Relaxed structures from a DFT study of these cases:
- pseudomorphic Pt on bare TaC(100)
- Pt (Fm-3m)

They can include metastable forms and reference structures, such as a clean host or a free molecule. Learned potentials proposed many of the starting structures, and made any amorphous part.

Whole layers (C8PtTa8), relaxed in r2SCAN+rVV10 with the first 4 atoms held:
17
Lattice="2.6203 -1.7468 0 1.7468 2.6203 0 0 0 37.6" pbc="T T F"
Ta 0 0 2
C 2.184 0.437 2
C 0 0 4.227
Ta 2.184 0.437 4.227
C 2.184 0.437 6.448
Ta 0 0 6.453
C 0 0 8.666
Ta 2.184 0.437 8.682
Ta 0 0 10.905
C 2.184 0.437 10.898
C 0 0 13.122
Ta 2.184 0.437 13.125
Ta 0 0 15.344
C 2.184 0.437 15.393
C 0 0 17.552
Ta 2.184 0.437 17.718
Pt 2.184 0.437 20.153

Whole layers (C8PtTa8), relaxed in r2SCAN+rVV10 with the first 4 atoms held:
17
Lattice="2.6203 -1.7468 0 1.7468 2.6203 0 0 0 37.6" pbc="T T F"
Ta 0 0 2
C 2.184 0.437 2
C 0 0 4.227
Ta 2.184 0.437 4.227
Ta 0 0 6.443
C 2.184 0.436 6.449
C 0.001 0 8.658
Ta 2.184 0.436 8.682
Ta 0.001 -0.001 10.898
C 2.184 0.436 10.89
C 0.001 -0.001 13.12
Ta 2.184 0.436 13.09
Ta 0.001 -0.001 15.294
C 2.185 0.436 15.383
C 0.001 -0.001 17.471
Ta 2.185 0.436 17.574
Pt 0.002 -0.001 19.454

Whole layers (C8PtTa8), relaxed in PBEsol with the first 4 atoms held:
17
Lattice="2.6203 -1.7468 0 1.7468 2.6203 0 0 0 37.6" pbc="T T F"
Ta 0 0 2
C 2.184 0.437 2
C 0 0 4.227
Ta 2.184 0.437 4.227
Ta 0 0 6.43
C 2.184 0.437 6.437
C 0 0 8.636
Ta 2.184 0.437 8.659
Ta 0 0 10.863
C 2.184 0.437 10.859
C 0 0 13.078
Ta 2.184 0.437 13.051
Ta 0 0 15.247
C 2.184 0.437 15.325
C 0 0 17.416
Ta 2.184 0.437 17.499
Pt 0 0 19.383

Whole layers (C8PtTa8), relaxed in rev-vdW-DF2 with the first 4 atoms held:
17
Lattice="2.6203 -1.7468 0 1.7468 2.6203 0 0 0 37.6" pbc="T T F"
Ta 0 0 2
C 2.184 0.437 2
C 0 0 4.227
Ta 2.184 0.437 4.227
Ta 0 0 6.453
C 2.184 0.437 6.457
C 0 0 8.675
Ta 2.184 0.437 8.696
Ta 0 0 10.918
C 2.184 0.437 10.915
C 0 0 13.148
Ta 2.184 0.437 13.126
Ta 0 0 15.332
C 2.184 0.437 15.419
C 0 0 17.524
Ta 2.184 0.437 17.612
Pt 0 0 19.52

Whole layers (C8PtTa8), relaxed in RPBE with the first 4 atoms held:
17
Lattice="2.6203 -1.7468 0 1.7468 2.6203 0 0 0 37.6" pbc="T T F"
Ta 0 0 2
C 2.184 0.437 2
C 0 0 4.227
Ta 2.184 0.437 4.227
Ta 0 0 6.491
C 2.184 0.437 6.483
C 0 0 8.729
Ta 2.184 0.437 8.748
Ta 0 0 10.986
C 2.184 0.437 10.998
C 0 0 13.243
Ta 2.184 0.437 13.238
Ta 0 0 15.454
C 2.184 0.437 15.544
C 0 0 17.691
Ta 2.184 0.437 17.745
Pt 0 0 19.703

Whole layers (C8Pt2Ta8), relaxed in r2SCAN+rVV10 with the first 4 atoms held:
18
Lattice="2.6203 -1.7468 0 1.7468 2.6203 0 0 0 37.6" pbc="T T F"
Ta 0 0 2
C 2.184 0.437 2
C 0 0 4.227
Ta 2.184 0.437 4.227
Ta 0 0 6.429
C 2.184 0.437 6.453
C 0 0 8.649
Ta 2.184 0.437 8.688
Ta 0 0 10.898
C 2.184 0.437 10.878
C 0 0 13.118
Ta 2.184 0.437 13.067
Ta 0 0 15.302
C 2.184 0.437 15.364
C 0 0 17.447
Ta 2.184 0.437 17.576
Pt 0 0 19.432
Pt 2.184 0.437 21.046

Whole layers (C8Pt2Ta8), relaxed in r2SCAN+rVV10 with the first 4 atoms held:
18
Lattice="2.6203 -1.7468 0 1.7468 2.6203 0 0 0 37.6" pbc="T T F"
Ta 0 0 2
C 2.184 0.437 2
C 0 0 4.227
Ta 2.184 0.437 4.227
Ta 2.62 -1.747 6.465
C 2.183 0.437 6.452
C 2.619 -1.746 8.667
Ta 2.183 0.437 8.698
Ta 2.619 -1.746 10.889
C 2.182 0.438 10.924
C 2.619 -1.746 13.129
Ta 2.182 0.438 13.149
Ta 2.618 -1.746 15.359
C 2.182 0.438 15.397
C 2.618 -1.745 17.594
Ta 2.181 0.438 17.602
Pt 2.17 0.446 20.259
Pt 2.606 -1.737 21.461

Whole layers (C8Pt2Ta8), relaxed in PBEsol with the first 4 atoms held:
18
Lattice="2.6203 -1.7468 0 1.7468 2.6203 0 0 0 37.6" pbc="T T F"
Ta 0 0 2
C 2.184 0.437 2
C 0 0 4.227
Ta 2.184 0.437 4.227
Ta 0 0 6.422
C 2.184 0.437 6.44
C 0 0 8.631
Ta 2.184 0.437 8.662
Ta 0 0 10.865
C 2.184 0.437 10.852
Ta 2.184 0.437 13.04
C 0 0 13.076
Ta 0 0 15.253
C 2.184 0.437 15.313
C 0 0 17.402
Ta 2.184 0.437 17.502
Pt 0 0 19.375
Pt 2.184 0.437 20.958

Whole layers (C8Pt2Ta8), relaxed in rev-vdW-DF2 with the first 4 atoms held:
18
Lattice="2.6203 -1.7468 0 1.7468 2.6203 0 0 0 37.6" pbc="T T F"
Ta 0 0 2
C 2.184 0.437 2
C 0 0 4.227
Ta 2.184 0.437 4.227
Ta 0 0 6.441
C 2.184 0.437 6.459
C 0 0 8.666
Ta 2.184 0.437 8.697
Ta 0 0 10.918
C 2.184 0.437 10.902
C 0 0 13.144
Ta 2.184 0.437 13.106
Ta 0 0 15.334
C 2.184 0.437 15.399
C 0 0 17.501
Ta 2.184 0.437 17.608
Pt 0 0 19.499
Pt 2.184 0.437 21.147

Whole layers (C8Pt2Ta8), relaxed in RPBE with the first 4 atoms held:
18
Lattice="2.6203 -1.7468 0 1.7468 2.6203 0 0 0 37.6" pbc="T T F"
Ta 0 0 2
C 2.184 0.437 2
C 0 0 4.227
Ta 2.184 0.437 4.227
Ta 0 0 6.472
C 2.184 0.437 6.483
C 0 0 8.717
Ta 2.184 0.437 8.744
Ta 0 0 10.987
C 2.184 0.437 10.976
C 0 0 13.234
Ta 2.184 0.437 13.205
Ta 0 0 15.448
C 2.184 0.437 15.517
C 0 0 17.65
Ta 2.184 0.437 17.737
Pt 0 0 19.669
Pt 2.184 0.437 21.372

Whole layers (C8Pt3Ta8, net moment 0.6 μB), relaxed in r2SCAN+rVV10 with the first 4 atoms held:
19
Lattice="2.6203 -1.7468 0 1.7468 2.6203 0 0 0 37.6" pbc="T T F"
Ta 0 0 2
C 2.184 0.437 2
C 0 0 4.227
Ta 2.184 0.437 4.227
Ta 0 0 6.434
C 2.184 0.437 6.452
C 0 0 8.652
Ta 2.184 0.437 8.687
Ta 0 0 10.898
C 2.184 0.437 10.884
C 0 0 13.119
Ta 2.184 0.437 13.077
Ta 0 0 15.299
C 2.184 0.437 15.37
C 0 0 17.468
Ta 2.184 0.436 17.56
Pt 2.62 -1.746 19.471
Pt 2.184 0.437 21.128
Pt 0 0 22.516

Whole layers (C8Pt3Ta8, net moment 0.4 μB), relaxed in r2SCAN+rVV10 with the first 4 atoms held:
19
Lattice="2.6203 -1.7468 0 1.7468 2.6203 0 0 0 37.6" pbc="T T F"
Ta 0 0 2
C 2.184 0.437 2
C 0 0 4.227
Ta 2.184 0.437 4.227
C 2.184 0.437 6.449
Ta 0 0 6.462
C 0 0 8.669
Ta 2.183 0.437 8.69
Ta 0 0 10.896
C 2.183 0.437 10.914
C 2.62 -1.747 13.125
Ta 2.183 0.437 13.143
Ta 2.62 -1.746 15.351
C 2.183 0.437 15.398
C 2.62 -1.747 17.582
Ta 2.183 0.437 17.638
Pt 2.179 0.43 20.224
Pt 1.741 2.612 21.69
Pt 2.177 0.427 23.11

Whole layers (C8Pt3Ta8), relaxed in PBEsol with the first 4 atoms held:
19
Lattice="2.6203 -1.7468 0 1.7468 2.6203 0 0 0 37.6" pbc="T T F"
Ta 0 0 2
C 2.184 0.437 2
C 0 0 4.227
Ta 2.184 0.437 4.227
Ta 0 0 6.426
C 2.184 0.436 6.439
C 0.001 0 8.634
Ta 2.184 0.436 8.663
Ta 0.001 -0.001 10.864
C 2.184 0.436 10.858
Ta 2.185 0.436 13.047
C 0.001 -0.001 13.078
Ta 0.001 -0.001 15.253
C 2.185 0.436 15.316
C 0.001 -0.001 17.424
Ta 2.185 0.436 17.484
Pt 0.002 -0.002 19.412
Pt 2.186 0.435 21.032
Pt 0.002 -0.002 22.414

Whole layers (C8Pt3Ta8), relaxed in rev-vdW-DF2 with the first 4 atoms held:
19
Lattice="2.6203 -1.7468 0 1.7468 2.6203 0 0 0 37.6" pbc="T T F"
Ta 0 0 2
C 2.184 0.437 2
C 0 0 4.227
Ta 2.184 0.437 4.227
Ta 0 0 6.444
C 2.184 0.437 6.458
C 0 0 8.667
Ta 2.184 0.436 8.698
Ta 0.001 0 10.915
C 2.184 0.436 10.906
C 0.001 0 13.143
Ta 2.184 0.436 13.11
Ta 0.001 -0.001 15.332
C 2.184 0.436 15.4
C 0.001 -0.001 17.516
Ta 2.185 0.436 17.589
Pt 0.002 -0.001 19.53
Pt 2.185 0.436 21.223
Pt 0.002 -0.001 22.674

Whole layers (C8Pt3Ta8), relaxed in RPBE with the first 4 atoms held:
19
Lattice="2.6203 -1.7468 0 1.7468 2.6203 0 0 0 37.6" pbc="T T F"
Ta 0 0 2
C 2.184 0.437 2
C 0 0 4.227
Ta 2.184 0.437 4.227
Ta 0 0 6.476
C 2.184 0.437 6.484
C 0 0 8.719
Ta 2.183 0.437 8.749
Ta 2.62 -1.746 10.985
C 2.183 0.437 10.985
C 2.62 -1.746 13.239
Ta 2.183 0.437 13.214
Ta 2.62 -1.746 15.453
C 2.183 0.437 15.522
C 0 0 17.675
Ta 2.184 0.437 17.723
Pt 0 0 19.71
Pt 2.184 0.437 21.478
Pt 0 0 22.982
